Relaxed point defects in Hf3N4 (I-43d)

Each is one defect in a periodic cell, named by the atoms that it adds and removes. Nearby atoms may have rearranged, and its site needn't be the most stable one. Unless it was free, the lattice is the bulk crystal's, which may come from another functional.

Hf in place of one N atom (Hf25N31, charge +6, atomic moments summing to 0.8 μB), loosely relaxed in r2SCAN:
56
Lattice="-6.7079 -6.7079 0 -6.7079 0 -6.7079 0 -6.7079 -6.7079" pbc="T T T"
Hf -13.202 -12.592 -12.4
N -8.767 -7.889 -12.268
Hf -9.169 -10.026 -11.767
N -11.424 -11.395 -11.329
N -6.242 -7.047 -10.703
N -7.125 -9.595 -10.541
Hf -6.692 -4.769 -10.32
Hf -11.695 -9.09 -10.056
Hf -8.364 -7.522 -10.104
N -9.622 -9.61 -9.691
N -3.802 -7.215 -9.59
N -10.479 -7.116 -9.56
Hf -10.11 -11.666 -9.368
N -7.947 -12.194 -8.909
N -7.956 -5.467 -8.762
N -5.44 -4.579 -8.738
Hf -7.515 -10.08 -8.44
Hf -5.825 -6.804 -8.385
Hf -7.606 -3.259 -8.269
N -12.238 -8.831 -7.96
N -5.477 -8.844 -7.968
N -7.935 -7.954 -7.954
Hf -3.343 -8.399 -7.621
Hf -10.104 -8.458 -7.515
N -9.603 -10.526 -7.207
N -3.935 -6.313 -7.206
N -9.557 -3.842 -7.206
Hf -2.033 -5.919 -6.931
Hf -4.866 -10.699 -6.831
N -11.45 -6.308 -6.823
Hf -8.249 -5.946 -6.709
Hf -4.965 -4.276 -6.695
N -7.029 -10.638 -6.32
N -6.261 -6.274 -6.287
N -7.117 -3.84 -6.246
Hf -6.678 -8.438 -5.904
Hf -6.613 -1.896 -5.944
N -8.813 -7.903 -5.556
N -4.532 -8.845 -5.529
N -4.504 -2.199 -5.495
Hf -2.453 -3.403 -5.06
Hf -4.227 -6.749 -5.008
Hf -10.63 -6.791 -4.923
N -1.941 -5.472 -4.663
N -8.841 -5.465 -4.628
N -4.496 -4.644 -4.588
Hf -6.692 -5.011 -4.22
N -6.197 -7.157 -3.885
N -7.164 -9.504 -3.794
Hf -8.322 -7.579 -3.38
Hf -4.982 -2.575 -3.403
N -2.856 -2.9 -2.948
Hf -3.331 -4.998 -2.649
N -5.426 -4.555 -2.197
Hf -5.96 -6.674 -1.808
N -1.25 -1.181 -1.256

Hf in place of one N atom (Hf25N31, charge -2, atomic moments summing to 0.9 μB), relaxed in r2SCAN:
56
Lattice="-6.7079 -6.7079 0 -6.7079 0 -6.7079 0 -6.7079 -6.7079" pbc="T T T"
Hf -12.684 -12.681 -12.568
N -8.873 -8.003 -12.156
Hf -9.278 -10.1 -11.703
N -11.27 -11.304 -11.251
N -6.274 -7.065 -10.601
N -7.166 -9.615 -10.499
Hf -6.804 -4.8 -10.501
Hf -8.382 -7.526 -10.101
Hf -11.705 -9.129 -10.032
N -9.642 -9.622 -9.624
N -10.487 -7.153 -9.623
N -3.758 -7.181 -9.483
Hf -10.084 -11.708 -9.152
N -7.967 -12.154 -8.874
N -7.99 -5.501 -8.778
N -5.487 -4.592 -8.75
Hf -7.569 -10.068 -8.392
Hf -5.863 -6.755 -8.407
Hf -7.573 -3.329 -8.32
N -5.501 -8.781 -7.991
N -7.983 -7.963 -7.957
N -12.185 -8.839 -7.948
Hf -3.333 -8.337 -7.596
Hf -10.113 -8.349 -7.484
N -9.635 -10.462 -7.164
N -9.499 -3.795 -7.188
N -10.714 -6.255 -7.061
N -3.846 -6.237 -7.124
Hf -4.88 -10.619 -6.919
Hf -1.72 -5.915 -6.766
Hf -8.365 -5.859 -6.746
Hf -5.014 -4.23 -6.709
N -7.07 -10.686 -6.307
N -6.298 -6.325 -6.305
N -7.116 -3.886 -6.244
Hf -6.795 -1.813 -5.902
Hf -6.712 -8.391 -5.836
N -4.605 -8.817 -5.491
N -8.787 -7.986 -5.494
N -4.567 -2.101 -5.443
Hf -4.179 -6.718 -5.055
Hf -2.551 -3.36 -5.048
Hf -10.519 -6.781 -4.809
N -8.762 -5.482 -4.617
N -4.566 -4.604 -4.623
N -2.105 -5.454 -4.544
Hf -6.704 -5.017 -4.216
N -7.164 -9.462 -3.807
N -6.217 -7.095 -3.841
Hf -5.036 -2.57 -3.372
Hf -8.287 -7.567 -3.328
N -2.926 -2.932 -2.952
Hf -3.346 -5.035 -2.605
N -5.427 -4.51 -2.213
Hf -5.878 -6.702 -1.721
N -1.244 -1.236 -1.236

Hf in place of one N atom (Hf25N31, charge -4, atomic moments summing to 0.9 μB), loosely relaxed in r2SCAN:
56
Lattice="-6.7079 -6.7079 0 -6.7079 0 -6.7079 0 -6.7079 -6.7079" pbc="T T T"
Hf -12.635 -12.609 -12.612
N -8.863 -7.981 -12.144
Hf -9.205 -10.096 -11.71
N -11.268 -11.263 -11.253
N -6.283 -7.09 -10.66
N -7.177 -9.634 -10.478
Hf -6.857 -4.818 -10.529
Hf -11.697 -9.164 -10.059
Hf -8.368 -7.545 -10.086
N -9.633 -9.644 -9.619
N -10.467 -7.173 -9.623
N -3.795 -7.164 -9.471
Hf -10.086 -11.731 -9.129
N -7.967 -12.153 -8.868
N -7.977 -5.531 -8.771
N -5.51 -4.586 -8.759
Hf -7.576 -10.077 -8.385
Hf -5.883 -6.748 -8.437
Hf -7.542 -3.326 -8.318
N -12.171 -8.84 -7.98
N -5.507 -8.771 -8.012
N -7.996 -7.989 -7.949
Hf -3.335 -8.326 -7.571
Hf -10.113 -8.358 -7.506
N -9.652 -10.478 -7.166
N -9.482 -3.806 -7.173
N -10.656 -6.265 -7.107
N -3.856 -6.225 -7.113
Hf -4.863 -10.55 -6.912
Hf -8.389 -5.87 -6.746
Hf -1.72 -5.908 -6.736
Hf -5.04 -4.258 -6.706
N -7.091 -10.654 -6.3
N -6.316 -6.334 -6.31
N -7.102 -3.864 -6.213
Hf -6.756 -1.731 -5.899
Hf -6.739 -8.394 -5.823
N -4.593 -8.785 -5.506
N -8.791 -7.985 -5.512
N -4.536 -2.142 -5.431
Hf -2.58 -3.35 -5.057
Hf -4.157 -6.712 -5.041
Hf -10.528 -6.833 -4.815
N -8.767 -5.5 -4.617
N -4.583 -4.61 -4.611
N -2.147 -5.44 -4.512
Hf -6.705 -5.043 -4.226
N -7.161 -9.452 -3.823
N -6.213 -7.086 -3.83
Hf -5.057 -2.59 -3.358
Hf -8.301 -7.585 -3.321
N -2.913 -2.925 -2.938
Hf -3.344 -5.037 -2.586
N -5.416 -4.506 -2.207
Hf -5.879 -6.694 -1.725
N -1.259 -1.229 -1.224
